Relaxed point defects in MgHg4S5 (I-4m2)

Each is one defect in a periodic cell, named by the atoms that it adds and removes. Nearby atoms may have rearranged, and its site needn't be the most stable one. Unless it was free, the lattice is the bulk crystal's, which may come from another functional.

One Mg vacancy (Hg36Mg8S45), relaxed in r2SCAN+rVV10:
89
Lattice="12.4305 0 0 0 12.4305 0 -18.6458 -18.6458 14.5235" pbc="T T T"
Mg 4.251 4.252 0
Mg -0.021 8.185 0.025
Mg 8.282 8.283 0
Mg 4.165 8.391 0.009
Mg 4 0.156 0.149
S 0.489 1.605 0.695
S -0.026 10.331 1.123
S 8.291 2.077 1.289
S 0.042 6.036 1.258
S 8.296 6.213 1.311
S 4.159 6.313 1.31
S 8.2 10.349 1.31
S 4.057 10.447 1.323
S 4.249 2.228 1.363
Hg -2.011 -2.157 2.548
Hg 1.832 -2.093 2.719
Hg 2.007 2.182 2.667
Hg -2.028 6.198 2.745
Hg 6.118 -2.034 2.796
Hg 2.065 6.3 2.795
Hg 6.218 6.257 2.804
Hg 6.238 2.101 2.903
Hg -2.521 1.846 3.144
S -2.053 -4.174 4.234
S 2.062 0.03 4.185
S -2.003 4.072 4.228
S 2.068 4.143 4.232
S 2.088 -4.111 4.308
S 6.2 -4.106 4.298
S -2.037 -0.212 4.346
S 6.281 0.011 4.333
S 6.273 4.204 4.325
Hg -4.105 -4.131 5.691
Hg 4.108 -0.059 5.665
Hg 4.161 4.124 5.734
Hg -0.006 -4.167 5.75
Hg 4.155 -4.165 5.822
Hg 0.122 0.003 5.791
Hg 0.058 4.113 5.793
Hg -4.034 4.158 5.777
Hg -4.102 -0.099 5.904
S -4.154 -6.203 7.241
S -8.378 2.039 7.19
S -8.311 -6.251 7.265
S -0.022 -6.237 7.261
S -4.176 -2.162 7.333
S -8.273 -2.058 7.261
S -0.035 -2.096 7.258
S -4.142 2.073 7.261
S 0.012 2.062 7.282
Hg -6.315 -10.317 8.619
Hg -2.057 -10.249 8.745
Hg -2.103 -6.157 8.73
Hg -6.213 -6.093 8.732
Hg -10.38 -2.06 8.701
Hg -10.346 -10.32 8.831
Hg -10.383 -6.221 8.773
Hg -2.091 -2.054 8.789
Hg -6.274 -2.107 8.857
S -10.322 -12.446 10.225
S -6.204 -12.365 10.19
S -2.011 -12.372 10.198
S -6.427 -8.252 10.177
S -10.327 -4.127 10.215
S -10.39 -8.268 10.289
S -2.143 -8.218 10.294
S -6.185 -4.153 10.338
S -2.072 -4.147 10.291
Hg -4.369 -8.736 11.379
Hg -4.114 -12.408 11.62
Hg -8.25 -12.528 11.727
Hg -12.389 -12.427 11.718
Hg -12.346 -4.15 11.728
Hg -12.448 -8.243 11.778
Hg -8.308 -4.383 11.804
Hg -4.034 -4.208 11.856
Hg -8.373 -8.226 11.974
S -8.199 -14.588 13.199
S -12.333 -14.486 13.213
S -16.418 -14.397 13.16
S -16.569 -10.355 13.233
S -8.297 -10.445 13.213
S -12.433 -10.349 13.212
S -12.61 -6.173 13.265
S -8.315 -6.241 13.4
S -17.041 -5.726 13.827
Mg -6.059 -14.646 14.374
Mg -10.255 -14.481 14.513
Mg -10.461 -6.236 14.497

One interstitial H atom (HHg36Mg9S45, charge +1), loosely relaxed in r2SCAN+rVV10:
91
Lattice="12.4305 0 0 0 12.4305 0 6.2153 6.2153 14.5235" pbc="T T T"
Mg 4.138 4.133 -0.001
Mg 8.279 4.135 -0.001
Mg 12.424 8.278 0.001
Mg 12.425 12.419 0.002
S 4.142 2.066 1.292
S 8.277 2.066 1.29
S 12.427 2.067 1.279
S 4.143 6.208 1.28
S 8.279 6.21 1.281
S 12.426 6.207 1.29
S 4.178 10.349 1.257
S 8.247 10.349 1.258
S 12.426 10.351 1.295
Hg 10.362 2.121 2.746
Hg 2.12 10.326 2.71
Hg 10.302 10.336 2.714
Hg 2.055 2.111 2.753
Hg 6.208 2.098 2.782
Hg 2.075 6.242 2.764
Hg 6.209 6.224 2.772
Hg 10.346 6.254 2.764
Hg 6.211 10.375 2.811
S 2.135 12.429 4.235
S 10.295 12.44 4.235
S 2.103 4.154 4.268
S 6.214 4.157 4.276
S 10.321 4.161 4.265
S 2.055 8.301 4.276
S 6.214 8.288 4.269
S 10.376 8.309 4.279
S 6.217 12.452 4.275
Hg 12.428 11.819 5.315
Hg 12.426 4.286 5.619
Hg 4.139 8.256 5.735
Hg 8.293 8.255 5.734
Hg 4.166 4.17 5.781
Hg 8.265 4.168 5.783
Hg 12.434 8.229 5.799
Hg 4.182 12.394 5.805
Hg 8.254 12.394 5.808
H 12.43 13.699 6.777
S 4.163 10.324 7.249
S 8.261 10.323 7.249
S 4.147 14.501 7.238
S 8.272 14.502 7.241
S 4.147 6.222 7.268
S 8.277 6.223 7.268
S 12.426 6.206 7.297
S 12.429 10.342 7.299
S 12.429 14.843 7.511
Hg 10.29 10.365 8.75
Hg 6.211 6.216 8.773
Hg 10.329 6.232 8.766
Hg 14.523 6.225 8.764
Hg 6.211 10.351 8.785
Hg 14.565 10.356 8.753
Hg 6.206 14.51 8.757
Hg 10.167 14.509 8.893
Hg 14.682 14.494 8.893
S 10.37 8.303 10.241
S 14.504 8.296 10.243
S 6.22 12.434 10.237
S 6.217 16.571 10.246
S 6.221 8.282 10.255
S 10.363 12.41 10.259
S 14.508 12.402 10.264
S 10.343 16.614 10.282
S 14.522 16.608 10.279
Hg 8.304 8.285 11.734
Hg 12.44 8.288 11.739
Hg 16.577 8.282 11.737
Hg 12.437 16.577 11.745
Hg 8.277 12.418 11.757
Hg 12.435 12.423 11.759
Hg 16.602 12.417 11.76
Hg 8.265 16.588 11.775
Hg 16.601 16.587 11.771
S 8.28 6.23 13.248
S 12.425 6.223 13.229
S 16.57 6.226 13.249
S 16.566 10.348 13.24
S 8.283 10.35 13.238
S 12.424 10.352 13.238
S 8.278 14.498 13.235
S 12.425 14.5 13.221
S 16.572 14.498 13.234
Mg 10.359 6.219 14.516
Mg 14.491 6.218 14.516
Mg 18.64 10.357 14.516
Mg 10.356 14.486 14.506
Mg 14.493 14.486 14.506

One interstitial H atom (HHg36Mg9S45, charge -1), relaxed in r2SCAN+rVV10:
91
Lattice="12.4305 0 0 0 12.4305 0 6.2153 6.2153 14.5235" pbc="T T T"
Mg 4.123 0.005 0.004
Mg 4.128 4.147 0.012
Mg 4.123 8.294 0.014
Mg 8.537 8.351 0.183
Mg 12.148 8.351 0.176
S 4.126 2.075 1.302
S 8.281 2.112 1.295
S 12.4 2.112 1.294
S 4.129 6.218 1.306
S 8.272 6.181 1.325
S 12.421 6.185 1.322
H 10.352 8.406 1.277
S 4.126 10.368 1.298
S 8.116 10.522 1.255
S 12.572 10.516 1.261
Hg 10.346 9.915 2.462
Hg 10.34 1.883 2.827
Hg 2.039 2.07 2.787
Hg 6.211 2.071 2.789
Hg 10.35 6.096 2.84
Hg 2.052 6.238 2.798
Hg 6.209 6.238 2.797
Hg 6.165 10.399 2.846
Hg 2.098 10.395 2.859
S 10.333 12.137 4.107
S 10.341 4.001 4.292
S 2.061 4.152 4.291
S 6.197 4.152 4.292
S 2.041 8.297 4.315
S 6.218 8.301 4.309
S 2.063 12.473 4.336
S 6.188 12.472 4.334
S 10.36 8.155 4.388
Hg 8.377 12.411 5.68
Hg 12.293 12.409 5.665
Hg 8.271 4.114 5.779
Hg 12.416 4.107 5.774
Hg 4.13 4.154 5.779
Hg 4.131 8.285 5.766
Hg 8.3 8.278 5.817
Hg 12.402 8.278 5.85
Hg 4.127 12.477 5.835
S 8.295 14.445 7.243
S 12.389 14.438 7.24
S 4.128 6.225 7.281
S 8.285 6.175 7.279
S 12.404 6.164 7.285
S 4.128 10.363 7.268
S 8.276 10.377 7.258
S 12.415 10.385 7.264
S 4.127 14.542 7.318
Hg 6.209 10.361 8.741
Hg 14.479 10.37 8.747
Hg 10.34 6.14 8.805
Hg 6.213 6.23 8.753
Hg 14.473 6.226 8.761
Hg 10.341 10.424 8.754
Hg 6.239 14.495 8.759
Hg 10.341 14.504 8.775
Hg 14.441 14.495 8.757
S 6.208 8.299 10.242
S 10.351 8.297 10.182
S 14.498 8.3 10.241
S 6.26 12.42 10.237
S 14.448 12.424 10.243
S 6.27 16.583 10.228
S 14.437 16.579 10.232
S 10.354 12.447 10.304
S 10.354 16.53 10.322
Hg 16.573 16.622 11.621
Hg 8.314 8.313 11.701
Hg 12.396 8.321 11.695
Hg 16.571 8.308 11.742
Hg 16.575 12.423 11.652
Hg 8.282 12.51 11.82
Hg 12.428 12.516 11.824
Hg 8.271 16.496 11.842
Hg 12.445 16.498 11.849
S 16.554 14.531 13.04
S 8.296 6.249 13.189
S 16.554 6.222 13.205
S 12.378 6.254 13.185
S 8.282 10.361 13.229
S 12.406 10.364 13.229
S 16.559 10.389 13.217
S 8.16 14.494 13.386
S 12.523 14.496 13.393
Mg 6.221 6.302 14.47
Mg 14.453 6.307 14.465
Mg 14.482 10.378 14.512
Mg 18.634 10.38 14.51

Na in place of one Hg atom (Hg35Mg9NaS45, charge +1), relaxed in r2SCAN+rVV10:
90
Lattice="12.4305 0 0 0 12.4305 0 6.2153 6.2153 14.5235" pbc="T T T"
Mg 0.02 0.019 0.042
Mg 8.31 0.022 0.023
Mg 8.282 4.12 0.034
Mg 12.441 4.141 0.027
S 4.202 2.083 1.218
S 8.239 6.247 1.242
S 4.218 10.318 1.237
S 12.398 2.082 1.343
S 4.133 6.199 1.265
S 12.437 6.251 1.262
S 12.53 10.343 1.279
S 8.288 10.359 1.287
S 8.34 2.058 1.363
Hg 10.417 9.937 2.489
Hg 2.122 2.104 2.691
Hg 10.331 6.425 2.663
Hg 6.198 2.085 2.777
Hg 2.075 6.182 2.765
Hg 6.191 6.203 2.769
Hg 2.203 10.328 2.813
Hg 6.193 10.352 2.823
Hg 10.362 2.264 2.895
S 2.329 12.461 4.094
S 10.194 4.414 4.221
S 2.02 4.121 4.26
S 6.137 4.149 4.266
S 2.079 8.247 4.269
S 6.208 8.272 4.27
S 6.41 12.439 4.26
S 10.384 8.355 4.373
S 10.717 13.142 5.021
Hg 12.306 4.159 5.602
Hg 4.278 12.354 5.659
Hg 4.071 4.19 5.76
Hg 8.192 4.25 5.772
Hg 12.527 8.161 5.847
Hg 4.142 8.295 5.777
Hg 8.226 8.367 5.788
Na 13.022 12.018 5.907
Hg 8.328 12.566 5.897
S 11.686 14.219 6.537
S 4.046 14.467 7.178
S 12.434 6.037 7.277
S 4.164 6.219 7.267
S 8.282 6.3 7.28
S 4.172 10.368 7.261
S 8.299 10.426 7.27
S 8.013 14.665 7.306
S 12.399 10.078 7.444
Hg 10.36 6.247 8.748
Hg 14.52 6.223 8.718
Hg 14.531 10.205 8.736
Hg 10.119 14.502 8.686
Hg 6.229 6.232 8.779
Hg 10.316 10.294 8.823
Hg 6.236 10.373 8.767
Hg 6 14.516 8.856
Hg 14.917 14.444 9.103
S 10.357 12.448 10.182
S 10.377 16.538 10.172
S 10.334 8.23 10.316
S 14.553 8.197 10.305
S 6.24 8.307 10.257
S 14.501 12.307 10.256
S 6.18 12.43 10.276
S 6.175 16.612 10.283
S 14.481 16.581 10.259
Hg 12.444 8.266 11.726
Hg 8.308 12.413 11.705
Hg 12.388 12.408 11.713
Hg 8.315 16.583 11.683
Hg 12.372 16.572 11.745
Hg 8.268 8.253 11.807
Hg 16.632 8.278 11.76
Hg 16.567 12.37 11.82
Hg 16.551 16.627 11.803
S 12.469 6.196 13.236
S 12.461 10.345 13.207
S 8.28 10.366 13.233
S 8.325 14.502 13.171
S 12.417 14.48 13.178
S 16.575 14.504 13.234
S 8.295 6.171 13.262
S 16.6 6.231 13.291
S 16.575 10.322 13.287
Mg 6.271 14.504 14.445
Mg 10.381 10.365 14.473
Mg 10.368 14.469 14.491
Mg 14.466 14.515 14.462
Mg 10.39 18.627 14.514

Na in place of one Hg atom (Hg71Mg18NaS90, charge -1), relaxed in r2SCAN+rVV10:
180
Lattice="-12.4305 -12.4305 0 -2.0718 -10.3588 14.5235 -16.5741 8.287 0" pbc="T T T"
Mg -12.424 -12.429 0.023
Mg -20.713 -8.287 0.002
Mg -16.572 -8.277 -0.001
Mg -12.425 -8.286 0.004
Mg -24.85 -4.143 0.002
Mg -20.713 -4.147 0.001
Mg -16.572 -4.142 -0.001
Mg -20.709 -0.007 0.003
Mg -4.143 0 0.003
Mg -16.571 4.141 0.007
S -16.59 -10.347 1.269
S -12.433 -10.347 1.29
S -24.847 -6.227 1.268
S -20.714 -6.217 1.291
S -16.57 -6.208 1.291
S -12.43 -6.205 1.281
S -8.286 -6.207 1.283
S -24.846 -2.058 1.266
S -20.717 -2.077 1.289
S -16.576 -2.073 1.288
S -12.431 -2.071 1.282
S -8.289 -2.07 1.282
S -4.163 -2.087 1.263
S -20.72 2.064 1.289
S -16.576 2.063 1.286
S -12.431 2.066 1.283
S -8.291 2.071 1.287
S -16.574 6.205 1.288
Hg -18.642 -10.369 2.788
Hg -14.524 -10.389 2.791
Hg -10.345 -10.391 2.783
Hg -26.919 -6.172 2.787
Hg -22.798 -6.209 2.787
Hg -18.643 -6.225 2.79
Hg -14.496 -6.227 2.792
Hg -10.361 -6.219 2.786
Hg -6.219 -6.216 2.791
Hg -22.8 -2.079 2.788
Hg -18.648 -2.077 2.788
Hg -14.501 -2.072 2.784
Hg -10.358 -2.068 2.783
Hg -6.212 -2.064 2.787
Hg -2.094 -2.04 2.776
Hg -18.646 2.079 2.791
Hg -14.504 2.085 2.789
Hg -10.362 2.08 2.787
S -14.532 -12.435 4.233
S -10.318 -12.426 4.239
S -18.659 -12.432 4.282
S -26.941 -8.282 4.265
S -22.795 -8.283 4.283
S -18.637 -8.293 4.283
S -14.485 -8.288 4.272
S -10.361 -8.284 4.265
S -6.22 -8.289 4.281
S -22.767 -4.144 4.282
S -18.635 -4.149 4.279
S -14.498 -4.141 4.273
S -10.354 -4.138 4.274
S -6.207 -4.142 4.28
S -2.063 -4.142 4.265
S -18.648 -0.006 4.275
S -14.504 -0.001 4.271
S -10.366 0.004 4.277
Hg -16.525 -12.442 5.728
Hg -24.893 -4.149 5.732
Hg -20.719 -12.429 5.767
Na -12.425 -12.422 5.781
Hg -29.005 -8.253 5.79
Hg -24.887 -8.258 5.768
Hg -20.716 -8.287 5.763
Hg -16.545 -8.316 5.767
Hg -12.416 -8.323 5.797
Hg -8.307 -8.315 5.771
Hg -16.567 -4.156 5.772
Hg -20.71 -4.144 5.772
Hg -12.427 -4.138 5.767
Hg -8.281 -4.15 5.767
Hg -4.118 -4.121 5.766
Hg -20.721 0.005 5.769
Hg -16.575 -0.005 5.767
Hg -12.436 0.013 5.768
S -12.431 -14.551 7.301
S -16.58 -14.493 7.268
S -20.722 -10.357 7.26
S -16.578 -10.376 7.262
S -8.282 -10.372 7.267
S -24.867 -10.345 7.255
S -12.427 -10.305 7.311
S -24.857 -6.203 7.27
S -20.709 -6.217 7.263
S -16.567 -6.229 7.257
S -12.429 -6.196 7.254
S -8.286 -6.223 7.254
S -4.14 -6.207 7.255
S -20.712 -2.069 7.263
S -16.572 -2.082 7.258
S -12.433 -2.059 7.257
S -8.292 -2.073 7.258
S -16.576 2.056 7.252
Hg -18.645 -14.501 8.748
Hg -14.475 -14.515 8.739
Hg -10.392 -14.515 8.743
Hg -26.945 -10.353 8.746
Hg -22.798 -10.355 8.745
Hg -18.639 -10.363 8.743
Hg -6.222 -10.361 8.749
Hg -14.479 -10.334 8.736
Hg -10.382 -10.338 8.747
Hg -22.793 -6.21 8.747
Hg -18.636 -6.219 8.75
Hg -14.492 -6.22 8.748
Hg -10.364 -6.219 8.744
Hg -6.214 -6.218 8.745
Hg -2.064 -6.208 8.748
Hg -10.362 -2.071 8.748
Hg -18.643 -2.071 8.753
Hg -14.503 -2.072 8.753
S -18.651 -16.576 10.24
S -26.936 -12.431 10.242
S -22.792 -12.427 10.238
S -18.652 -12.431 10.244
S -14.516 -12.427 10.23
S -10.34 -12.43 10.235
S -22.783 -8.286 10.239
S -18.646 -8.292 10.24
S -6.204 -8.286 10.243
S -22.776 -4.143 10.248
S -18.639 -4.146 10.243
S -14.503 -4.143 10.243
S -10.361 -4.141 10.237
S -18.642 -0.001 10.243
S -14.516 -16.586 10.256
S -26.923 -8.301 10.255
S -14.513 -8.272 10.259
S -10.341 -8.269 10.258
Hg -20.722 -16.574 11.73
Hg -16.58 -16.579 11.74
Hg -12.432 -16.574 11.727
Hg -29.005 -12.433 11.743
Hg -24.864 -12.431 11.733
Hg -20.721 -12.432 11.734
Hg -16.566 -12.432 11.726
Hg -12.43 -12.43 11.691
Hg -8.284 -12.431 11.733
Hg -24.855 -8.293 11.733
Hg -20.715 -8.288 11.732
Hg -16.58 -8.285 11.742
Hg -12.427 -8.291 11.726
Hg -8.274 -8.282 11.743
Hg -4.136 -8.291 11.742
Hg -20.708 -4.14 11.745
Hg -16.57 -4.14 11.744
Hg -12.43 -4.147 11.734
S -20.714 -18.635 13.237
S -16.572 -18.649 13.24
S -12.426 -18.645 13.235
S -29 -14.502 13.244
S -24.851 -14.504 13.23
S -20.715 -14.502 13.233
S -16.576 -14.501 13.234
S -12.427 -14.494 13.22
S -8.284 -14.508 13.228
S -24.846 -10.363 13.234
S -20.713 -10.36 13.233
S -16.574 -10.363 13.234
S -12.427 -10.367 13.222
S -8.282 -10.358 13.233
S -4.135 -10.359 13.244
S -20.711 -6.221 13.234
S -16.573 -6.214 13.24
S -12.421 -6.218 13.23
Mg -14.496 -14.498 14.511
Mg -10.359 -14.497 14.513
Mg -18.642 -10.362 14.522
Mg -14.496 -10.36 14.513
Mg -10.359 -10.358 14.515
Mg -26.924 -10.348 14.514
Mg -22.789 -6.229 14.515
Mg -14.494 -6.223 14.515

One interstitial Al atom (AlHg36Mg9S45, charge +3), loosely relaxed in r2SCAN+rVV10:
91
Lattice="12.4305 0 0 0 12.4305 0 6.2153 6.2153 14.5235" pbc="T T T"
S 8.233 10.339 1.241
S 12.476 10.336 1.241
S 8.271 2.041 1.315
S 12.441 2.039 1.315
S 4.139 2.056 1.257
S 4.139 6.196 1.258
S 8.275 6.198 1.314
S 12.436 6.195 1.311
S 4.138 10.341 1.263
Hg 10.353 10.369 2.509
Hg 10.354 2.324 2.646
Hg 10.355 5.878 2.639
Hg 2.087 10.373 2.741
Hg 6.186 10.367 2.738
Hg 2.115 2.117 2.768
Hg 6.16 2.118 2.764
Hg 2.112 6.207 2.765
Hg 6.163 6.207 2.763
S 2.129 8.302 4.219
S 6.161 8.299 4.22
S 2.134 12.431 4.215
S 6.16 12.43 4.211
S 2.093 4.154 4.269
S 6.196 4.153 4.267
S 10.363 4.113 4.407
S 10.364 8.502 4.441
S 10.36 12.212 4.448
Hg 4.148 4.124 5.777
Hg 8.183 4.12 5.789
Hg 12.545 4.122 5.797
Hg 8.069 8.038 5.759
Hg 12.666 8.037 5.771
Hg 4.148 8.186 5.769
Al 10.362 10.351 5.767
Hg 4.151 12.5 5.769
Hg 8.045 12.658 5.779
Hg 12.675 12.656 5.778
S 8.509 10.349 7.085
S 12.213 10.35 7.087
S 4.143 10.346 7.174
S 8.289 6.148 7.322
S 12.418 6.149 7.328
S 4.139 6.185 7.274
S 4.138 14.504 7.277
S 8.284 14.544 7.342
S 12.423 14.542 7.341
Hg 6.182 6.162 8.775
Hg 10.347 6.175 8.804
Hg 14.525 6.16 8.778
Hg 6.17 14.543 8.796
Hg 10.352 14.525 8.818
Hg 14.533 14.545 8.797
Hg 10.355 10.345 9.038
Hg 5.919 10.351 8.952
Hg 14.798 10.353 8.952
S 6.257 8.254 10.231
S 14.488 8.253 10.233
S 6.24 12.443 10.241
S 14.48 12.444 10.241
S 10.372 8.218 10.287
S 10.359 12.472 10.291
S 6.227 16.572 10.285
S 10.369 16.568 10.287
S 14.508 16.571 10.289
Hg 16.594 8.251 11.734
Hg 8.304 8.267 11.784
Hg 12.449 8.269 11.782
Hg 8.289 12.415 11.786
Hg 12.434 12.416 11.783
Hg 16.577 12.415 11.754
Hg 8.303 16.555 11.769
Hg 12.439 16.555 11.772
Hg 16.588 16.558 11.761
S 8.283 6.2 13.235
S 12.427 6.202 13.236
S 16.571 6.207 13.231
S 8.281 10.34 13.231
S 12.427 10.342 13.231
S 16.569 10.332 13.228
S 8.276 14.485 13.239
S 12.429 14.484 13.24
S 16.567 14.478 13.229
Mg 6.212 6.205 14.497
Mg 14.498 6.207 14.496
Mg 6.221 10.33 14.509
Mg 10.354 10.341 14.507
Mg 14.487 10.334 14.509
Mg 10.352 14.486 14.506
Mg 14.502 14.466 14.502
Mg 18.633 14.463 14.501
Mg 10.355 18.626 14.507

One interstitial Al atom (AlHg36Mg9S45, charge +1), loosely relaxed in r2SCAN+rVV10:
91
Lattice="12.4305 0 0 0 12.4305 0 6.2153 6.2153 14.5235" pbc="T T T"
Mg 8.275 8.2 0.004
Mg 8.279 12.351 0.013
S 4.064 6.119 1.122
S 12.513 6.111 1.117
S 8.281 6.077 1.197
S 4.065 10.324 1.204
S 12.486 10.318 1.214
S 4.188 1.985 1.333
S 8.289 1.982 1.282
S 12.378 1.978 1.333
S 8.277 10.276 1.283
Hg 10.435 5.949 2.548
Hg 6.13 5.971 2.568
Hg 6.102 10.081 2.646
Hg 2.063 2.02 2.733
Hg 2.068 6.22 2.718
Hg 10.439 10.056 2.656
Hg 10.281 1.846 2.84
Hg 6.287 1.883 2.825
Hg 2.058 10.342 2.813
S 6.107 8 4.057
S 10.488 7.968 4.054
S 6.187 4.001 4.215
S 10.418 3.987 4.201
S 2.085 4.111 4.197
S 2.091 8.241 4.237
S 10.143 12.146 4.342
S 6.436 12.162 4.333
S 2.083 12.407 4.309
Al 8.285 11.165 5.239
Hg 8.315 4.36 5.496
Hg 8.305 8.7 5.457
Hg 12.408 8.04 5.639
Hg 4.124 4.098 5.707
Hg 12.483 4.101 5.702
Hg 4.207 8.049 5.663
Hg 4.233 12.224 5.73
Hg 12.38 12.225 5.719
S 8.294 6.574 6.943
S 12.417 14.382 7.146
S 4.121 10.168 7.183
S 12.405 10.164 7.169
S 4.131 14.38 7.155
S 4.136 6.089 7.268
S 12.444 6.091 7.261
S 8.248 11.119 7.514
Hg 8.25 13.429 7.724
S 8.279 15.73 7.83
Hg 6.359 6.289 8.519
Hg 10.228 6.298 8.521
Hg 14.462 10.27 8.679
Hg 14.476 14.33 8.683
Hg 14.502 6.097 8.774
Hg 5.898 10.468 8.92
Hg 10.58 10.475 8.865
Hg 10.777 14.894 8.937
Hg 5.732 14.876 8.977
S 6.235 8.296 10.141
S 10.347 8.312 10.132
S 14.509 8.202 10.186
S 14.496 12.309 10.215
S 6.159 12.59 10.245
S 10.391 12.601 10.216
S 14.509 16.419 10.192
S 6.125 4.436 10.359
S 10.465 4.449 10.357
Hg 8.299 8.246 11.642
Hg 12.413 8.208 11.629
Hg 16.604 8.193 11.636
Hg 8.29 12.384 11.705
Hg 8.302 16.567 11.671
Hg 12.434 12.368 11.762
Hg 16.534 12.366 11.792
Hg 12.56 16.57 11.831
Hg 16.462 16.572 11.829
S 8.285 10.289 13.144
S 8.277 14.499 13.129
S 8.282 6.23 13.183
S 12.443 6.23 13.243
S 16.58 10.246 13.173
S 12.416 10.257 13.168
S 12.433 14.457 13.222
S 16.554 14.461 13.231
S 16.552 6.224 13.251
Mg 14.497 10.235 14.443
Mg 6.226 10.214 14.459
Mg 10.345 10.223 14.461
Mg 6.234 14.451 14.456
Mg 10.325 14.454 14.451
Mg 6.225 18.614 14.482
Mg 10.342 18.623 14.478

One interstitial Ni atom (Hg36Mg9NiS45, charge +2, atomic moments summing to 1.7 μB), relaxed in r2SCAN+rVV10:
91
Lattice="12.4305 0 0 0 12.4305 0 6.2153 6.2153 14.5235" pbc="T T T"
Mg 8.292 0.027 0.007
Mg 12.399 0.024 0.01
Mg 4.134 4.133 0.006
Mg 4.133 12.423 0.01
S 4.131 2.065 1.292
S 8.282 2.117 1.273
S 12.416 2.114 1.276
S 4.133 6.214 1.271
S 8.266 6.264 1.319
S 12.433 6.26 1.318
S 4.13 10.351 1.299
S 8.301 10.377 1.287
S 12.387 10.373 1.289
Hg 6.213 2.09 2.75
Hg 10.349 5.999 2.673
Hg 2.035 10.474 2.722
Hg 6.221 10.476 2.721
Hg 2.049 2.081 2.759
Hg 10.347 2.15 2.759
Hg 2.101 6.197 2.785
Hg 6.165 6.208 2.78
Hg 10.342 10.406 2.799
S 2.114 8.339 4.198
S 6.124 8.344 4.198
S 10.357 12.511 4.247
S 2.081 4.148 4.272
S 6.199 4.155 4.264
S 2.044 12.458 4.29
S 6.216 12.466 4.28
S 10.348 4.177 4.354
S 10.337 8.43 4.459
Hg 7.984 8.014 5.748
Hg 12.679 7.999 5.745
Hg 8.292 12.441 5.735
Hg 4.13 12.515 5.713
Hg 12.48 4.044 5.757
Hg 4.146 4.126 5.763
Hg 8.219 4.072 5.769
Hg 4.112 8.244 5.774
Hg 12.406 12.392 5.767
Ni 10.341 9.443 6.45
S 8.418 10.311 7.194
S 12.263 10.278 7.206
S 4.155 10.381 7.185
S 8.263 6.125 7.324
S 12.438 6.103 7.318
S 4.14 6.207 7.256
S 4.14 14.511 7.27
S 8.276 14.467 7.27
S 12.433 14.451 7.269
Hg 6.208 14.529 8.745
Hg 14.504 14.539 8.739
Hg 10.357 14.622 8.706
Hg 6.157 6.156 8.804
Hg 14.546 6.15 8.788
Hg 10.356 6.259 8.757
Hg 6.059 10.325 8.858
Hg 14.766 10.333 8.917
Hg 10.35 10.406 9.133
S 14.468 8.25 10.242
S 6.233 8.257 10.246
S 6.24 12.43 10.21
S 14.456 12.442 10.214
S 10.344 8.234 10.333
S 10.345 12.564 10.279
S 6.211 16.543 10.279
S 14.504 16.547 10.279
S 10.359 16.606 10.255
Hg 16.565 12.443 11.682
Hg 8.303 16.575 11.745
Hg 12.42 16.575 11.745
Hg 8.244 8.271 11.836
Hg 12.446 8.276 11.823
Hg 16.564 8.302 11.755
Hg 12.422 12.45 11.775
Hg 8.26 12.457 11.776
Hg 16.576 16.565 11.774
S 16.563 6.23 13.218
S 8.279 10.381 13.237
S 12.42 10.378 13.237
S 16.565 10.392 13.21
S 8.27 14.517 13.25
S 12.425 14.515 13.247
S 16.563 14.474 13.218
S 8.266 6.191 13.266
S 12.428 6.196 13.259
Mg 14.496 10.406 14.514
Mg 18.634 10.402 14.513
Mg 10.348 14.506 14.521
Mg 14.503 14.53 14.515
Mg 18.622 14.528 14.516

One interstitial Ni atom (Hg36Mg9NiS45, charge +4, atomic moments summing to 1.7 μB), relaxed in r2SCAN+rVV10:
91
Lattice="12.4305 0 0 0 12.4305 0 6.2153 6.2153 14.5235" pbc="T T T"
Mg 12.41 4.145 0.002
Mg 8.269 4.151 0.008
S 4.127 2.061 1.272
S 8.262 2.064 1.329
S 12.421 2.06 1.324
S 4.13 6.205 1.271
S 8.268 6.235 1.331
S 12.425 6.229 1.322
S 4.127 10.348 1.273
S 8.231 10.361 1.269
S 12.46 10.357 1.254
Hg 10.348 10.341 2.553
Hg 10.341 2.361 2.666
Hg 10.348 6.007 2.686
Hg 2.092 2.121 2.77
Hg 6.15 2.123 2.774
Hg 2.097 6.209 2.765
Hg 6.157 6.215 2.768
Hg 2.076 10.382 2.751
Hg 6.167 10.387 2.75
S 2.12 8.303 4.23
S 6.171 8.308 4.235
S 2.121 12.44 4.232
S 6.174 12.442 4.238
S 2.078 4.16 4.28
S 6.196 4.164 4.28
S 10.352 4.164 4.407
S 10.366 8.469 4.424
S 10.371 12.219 4.427
Ni 10.412 10.354 5.747
Hg 8.19 4.134 5.801
Hg 12.515 4.13 5.805
Hg 4.137 4.154 5.77
Hg 8.095 8.074 5.764
Hg 12.625 8.066 5.757
Hg 4.149 8.206 5.763
Hg 4.149 12.51 5.769
Hg 8.106 12.609 5.772
Hg 12.625 12.616 5.773
S 8.554 10.341 7.056
S 12.25 10.342 7.109
S 4.116 10.359 7.174
S 4.132 6.206 7.278
S 8.283 6.17 7.325
S 12.413 6.171 7.325
S 4.129 14.527 7.271
S 8.281 14.533 7.321
S 12.413 14.534 7.327
Hg 6.175 6.18 8.779
Hg 10.347 6.201 8.815
Hg 14.516 6.178 8.787
Hg 6.169 14.549 8.775
Hg 10.342 14.537 8.811
Hg 14.52 14.539 8.79
Hg 14.679 10.355 8.878
Hg 5.851 10.359 8.98
Hg 10.337 10.363 8.989
S 6.242 8.266 10.237
S 14.472 8.274 10.227
S 14.465 12.441 10.225
S 6.227 12.459 10.236
S 10.364 8.252 10.286
S 10.353 12.475 10.28
S 6.217 16.578 10.271
S 10.358 16.582 10.28
S 14.498 16.576 10.274
Hg 16.572 8.28 11.741
Hg 16.559 12.434 11.746
Hg 8.301 8.286 11.789
Hg 12.447 8.281 11.79
Hg 8.285 12.417 11.778
Hg 12.432 12.426 11.781
Hg 8.292 16.565 11.767
Hg 12.438 16.568 11.769
Hg 16.58 16.568 11.752
S 8.267 6.212 13.229
S 12.422 6.21 13.236
S 16.556 6.221 13.214
S 8.26 10.357 13.24
S 12.422 10.358 13.238
S 16.553 10.358 13.225
S 8.269 14.493 13.227
S 12.417 14.497 13.232
S 16.553 14.494 13.221
Mg 14.497 6.228 14.509
Mg 18.623 6.226 14.5
Mg 10.344 10.349 14.512
Mg 10.343 14.494 14.507
Mg 14.487 14.499 14.507
Mg 18.628 14.492 14.497
Mg 10.344 18.634 14.508
